Relaxed point defects in Bi2GeS4 (R-3m)

Each is one defect in a periodic cell, named by the atoms that it adds and removes. Nearby atoms may have rearranged, and its site needn't be the most stable one. Unless it was free, the lattice is the bulk crystal's, which may come from another functional.

One S vacancy (Bi14Ge7S27, charge +2), loosely relaxed in r2SCAN+rVV10:
48
Lattice="-9.8986 3.429 0 -1.9797 10.2869 0 0 -4.572 -12.5157" pbc="T T T"
Ge -2.006 -1.121 -12.407
Ge -3.904 2.217 -12.354
Ge -9.959 5.656 -12.314
S -5.673 3.206 -11.153
S -1.933 -3.085 -11.138
S -8.214 6.772 -11.135
S -7.881 -0.019 -11.031
S -3.906 0.023 -10.975
S -1.985 3.335 -10.968
S -9.944 3.505 -10.975
Bi -5.925 1.144 -9.096
Bi -1.975 1.139 -9.101
Bi -9.906 1.154 -9.063
Bi -7.923 4.558 -9.051
Bi -9.897 7.994 -9.083
Bi -5.943 8.003 -9.077
Bi -3.95 4.571 -9.043
S -2.036 -1.209 -7.629
S -7.893 2.313 -7.609
S -3.957 2.387 -7.627
S -9.806 5.669 -7.624
S -5.94 5.734 -7.61
S -1.994 5.732 -7.619
S -7.902 9.135 -7.636
S -3.99 0.001 -4.908
S -1.959 3.465 -4.916
S -3.945 6.81 -4.918
S -9.918 10.287 -4.92
S -9.908 3.191 -4.846
S -5.783 3.5 -4.838
S -8.097 6.961 -4.828
Bi -3.904 4.572 -3.465
Bi -5.908 1.131 -3.417
Bi -1.999 1.111 -3.42
Bi -1.995 7.929 -3.439
Bi -9.929 8.049 -3.431
Bi -5.957 8.022 -3.413
Bi -7.932 4.559 -3.346
S -3.946 2.149 -1.558
S -4.015 9.233 -1.558
S -7.953 2.428 -1.525
S -9.829 5.637 -1.539
S -6.06 5.685 -1.541
S -7.792 9.143 -1.545
Ge -5.912 10.287 -0.241
Ge -9.864 3.55 -0.117
Ge -7.771 6.788 -0.078
Ge -6.133 3.4 -0.042

One S vacancy (Bi14Ge7S27), relaxed in r2SCAN+rVV10:
48
Lattice="-9.8986 3.429 0 -1.9797 10.2869 0 0 -4.572 -12.5157" pbc="T T T"
Ge -7.853 2.325 -12.471
Ge -9.913 5.641 -12.496
Ge -6.026 5.748 -12.492
S -7.933 0.014 -11.03
S -3.962 0.016 -11.033
S -9.879 3.444 -10.992
S -5.956 3.417 -11.03
S -1.929 3.426 -10.991
S -7.902 6.845 -11.011
S -3.937 6.875 -11.022
Bi -9.909 0.988 -9.132
Bi -1.966 1.13 -9.082
Bi -5.932 1.161 -9.074
Bi -7.914 4.585 -9.08
Bi -3.812 4.66 -9.144
Bi -5.957 8.007 -9.057
Bi -10.062 8.095 -9.136
S -7.956 2.262 -7.666
S -3.932 2.36 -7.665
S -9.9 5.764 -7.66
S -7.947 9.156 -7.651
S -1.945 -1.177 -7.64
S -5.873 5.719 -7.646
S -3.979 -0.009 -4.909
S -9.907 3.409 -4.876
S -5.963 3.429 -4.899
S -1.981 3.449 -4.892
S -7.928 6.843 -4.891
S -3.943 6.825 -4.896
S -9.919 10.256 -4.892
Bi -1.981 1.122 -3.41
Bi -5.955 1.15 -3.443
Bi -7.93 4.568 -3.402
Bi -3.957 4.568 -3.418
Bi -9.9 7.986 -3.416
Bi -5.93 8.002 -3.437
Bi -1.979 7.991 -3.375
S -7.92 2.296 -1.51
S -4.003 2.274 -1.477
S -9.945 5.693 -1.514
S -5.919 5.738 -1.485
S -1.979 5.68 -1.494
S -7.9 9.146 -1.47
S -3.949 9.137 -1.541
Ge -5.923 3.394 -0.002
Ge -1.998 3.434 -0.004
Ge -9.892 3.463 -0.042
Ge -4.028 6.827 -0.005

One S vacancy (Bi14Ge7S27, charge +1, atomic moments summing to 0.6 μB), loosely relaxed in r2SCAN+rVV10:
48
Lattice="-9.8986 3.429 0 -1.9797 10.2869 0 0 -4.572 -12.5157" pbc="T T T"
Ge -2.013 -1.185 -12.513
Ge -9.9 -1.126 -12.511
Ge -5.953 -1.092 -12.48
Ge -3.968 2.26 -12.491
S -7.893 0.009 -11.051
S -3.968 0.008 -11.023
S -1.974 3.411 -11.038
S -3.964 6.872 -11.048
S -9.897 3.261 -10.875
S -5.813 3.462 -10.928
S -8.027 6.953 -10.892
Bi -9.906 1.16 -9.138
Bi -5.94 1.151 -9.08
Bi -1.985 1.158 -9.089
Bi -7.902 4.586 -9.1
Bi -3.911 4.592 -9.139
Bi -9.927 8.013 -9.135
Bi -5.944 7.998 -9.073
S -9.88 5.746 -7.651
S -1.942 -1.133 -7.633
S -7.949 2.29 -7.646
S -3.953 2.332 -7.64
S -5.894 5.704 -7.638
S -7.934 9.126 -7.633
S -3.974 -0.01 -4.901
S -9.901 3.42 -4.909
S -5.948 3.417 -4.902
S -1.989 3.456 -4.903
S -7.932 6.827 -4.9
S -3.957 6.816 -4.916
S -9.93 10.265 -4.895
Bi -5.939 1.137 -3.424
Bi -1.982 1.145 -3.446
Bi -7.923 4.566 -3.448
Bi -3.962 4.566 -3.434
Bi -9.902 7.998 -3.401
Bi -5.946 7.992 -3.427
Bi -1.991 7.988 -3.439
S -3.947 2.244 -1.498
S -9.87 5.719 -1.473
S -5.963 5.723 -1.483
S -1.968 5.725 -1.505
S -7.912 9.133 -1.51
S -4.015 9.191 -1.493
S -9.932 12.496 -1.471
Ge -9.975 10.347 -0.082
Ge -5.882 10.314 -0.062
Ge -7.91 6.817 -0.049

One S vacancy (Bi14Ge7S27, charge +2), loosely relaxed in HSE06:
48
Lattice="-9.8986 3.429 0 -1.9797 10.2869 0 0 -4.572 -12.5157" pbc="T T T"
Ge -0.007 -4.564 -12.508
Ge -2.054 -1.315 -12.453
Ge -3.829 2.244 -12.473
Ge -6.026 -0.952 -12.432
S -7.872 0.004 -11.076
S -1.986 3.408 -11.073
S -3.949 6.892 -11.057
S -3.971 0.009 -11.016
S -9.951 3.163 -10.762
S -5.702 3.479 -10.766
S -8.117 7.052 -10.753
Bi -5.945 1.137 -9.077
Bi -1.991 1.143 -9.1
Bi -9.93 1.259 -9.072
Bi -4.053 4.494 -9.109
Bi -7.936 4.573 -9.118
Bi -9.797 7.973 -9.074
Bi -5.952 7.986 -9.087
S -7.933 2.331 -7.652
S -9.871 5.723 -7.666
S -5.954 5.686 -7.658
S -1.959 -1.097 -7.623
S -3.991 2.281 -7.631
S -7.88 9.1 -7.611
S -3.976 -0.008 -4.856
S -9.884 3.431 -4.942
S -5.915 3.427 -4.881
S -2.001 3.472 -4.882
S -3.928 6.774 -4.926
S -7.959 6.855 -4.871
S -9.883 10.266 -4.853
Bi -1.972 1.156 -3.499
Bi -7.926 4.559 -3.506
Bi -3.957 4.582 -3.491
Bi -1.99 7.987 -3.511
Bi -5.921 1.115 -3.378
Bi -9.877 8.026 -3.38
Bi -5.99 8.012 -3.398
S -7.852 9.113 -1.64
S -3.831 2.17 -1.516
S -9.817 5.7 -1.469
S -6.048 5.703 -1.471
S -1.979 5.853 -1.504
S -4.006 9.227 -1.508
S -9.983 12.496 -1.483
Ge -7.958 6.683 -0.177
Ge -5.759 10.342 -0.22
Ge -10.121 10.464 -0.145

One S vacancy (Bi14Ge7S27, charge +1, atomic moments summing to 0.6 μB), relaxed in HSE06:
48
Lattice="-9.8986 3.429 0 -1.9797 10.2869 0 0 -4.572 -12.5157" pbc="T T T"
Ge -0.06 -4.491 -12.502
Ge -6.064 -1.063 -12.365
Ge -4.097 2.223 -12.388
S -7.892 0.002 -11.07
S -3.902 6.87 -11.085
S -4.067 0.073 -10.956
S -5.899 3.274 -10.994
S -1.983 3.387 -11.04
S -9.943 3.203 -10.799
S -8.112 7.092 -10.802
Bi -2 1.176 -9.154
Bi -5.928 1.18 -9.106
Bi -9.947 1.275 -9.076
Bi -7.904 4.584 -9.122
Bi -3.861 4.635 -9.051
Bi -9.855 8 -9.111
Bi -5.955 8.024 -9.07
S -7.961 2.394 -7.658
S -3.963 2.37 -7.687
S -9.853 5.724 -7.712
S -5.9 5.707 -7.682
S -1.975 -1.091 -7.628
S -7.876 9.088 -7.632
S -4 -0.024 -4.873
S -9.852 3.388 -4.883
S -5.939 3.431 -4.854
S -2.005 3.474 -4.879
S -7.927 6.782 -4.856
S -3.902 6.774 -4.914
S -9.904 10.246 -4.843
Bi -1.976 1.13 -3.459
Bi -7.913 4.544 -3.461
Bi -3.927 4.591 -3.478
Bi -5.918 1.111 -3.379
Bi -9.896 8.003 -3.352
Bi -5.981 7.999 -3.422
Bi -1.967 7.958 -3.449
S -7.836 9.102 -1.617
S -3.863 2.151 -1.53
S -9.967 5.678 -1.47
S -1.901 5.731 -1.549
S -5.995 5.763 -1.458
S -4.041 9.245 -1.51
S -9.941 12.442 -1.469
Ge -5.799 10.362 -0.231
Ge -1.872 3.237 -0.054
Ge -10.152 10.403 -0.132
Ge -7.715 6.836 -0.028

One S vacancy (Bi14Ge7S27), loosely relaxed in HSE06:
48
Lattice="-9.8986 3.429 0 -1.9797 10.2869 0 0 -4.572 -12.5157" pbc="T T T"
Ge -7.844 2.331 -12.461
Ge -9.911 5.636 -12.487
Ge -6.038 5.754 -12.492
S -7.943 0.007 -11.032
S -3.96 0.022 -11.048
S -5.964 3.411 -11.047
S -1.919 3.432 -10.994
S -9.879 3.451 -11.003
S -7.899 6.839 -11.031
S -3.924 6.876 -11.026
Bi -9.913 1.006 -9.183
Bi -3.821 4.652 -9.193
Bi -10.057 8.085 -9.184
Bi -1.966 1.142 -9.11
Bi -5.939 1.157 -9.103
Bi -7.916 4.586 -9.108
Bi -5.962 8.011 -9.085
S -1.941 -1.179 -7.704
S -7.957 2.267 -7.73
S -3.932 2.372 -7.73
S -5.865 5.723 -7.711
S -9.899 5.769 -7.715
S -7.948 9.157 -7.706
S -3.983 -0.014 -4.846
S -9.903 3.401 -4.817
S -5.96 3.425 -4.836
S -1.981 3.439 -4.829
S -7.929 6.84 -4.827
S -3.956 6.831 -4.83
S -9.907 10.258 -4.821
Bi -5.953 1.149 -3.408
Bi -1.974 1.108 -3.374
Bi -7.934 4.562 -3.369
Bi -3.953 4.571 -3.393
Bi -9.903 7.984 -3.394
Bi -5.934 8.006 -3.402
Bi -1.984 7.992 -3.338
S -7.919 2.297 -1.502
S -4.003 2.276 -1.465
S -9.948 5.686 -1.506
S -5.913 5.739 -1.47
S -1.978 5.676 -1.484
S -7.895 9.146 -1.453
S -3.947 9.14 -1.537
Ge -9.892 3.472 -0.051
Ge -5.919 3.387 0.001
Ge -2.001 3.436 -0.002
Ge -4.036 6.817 -0.005
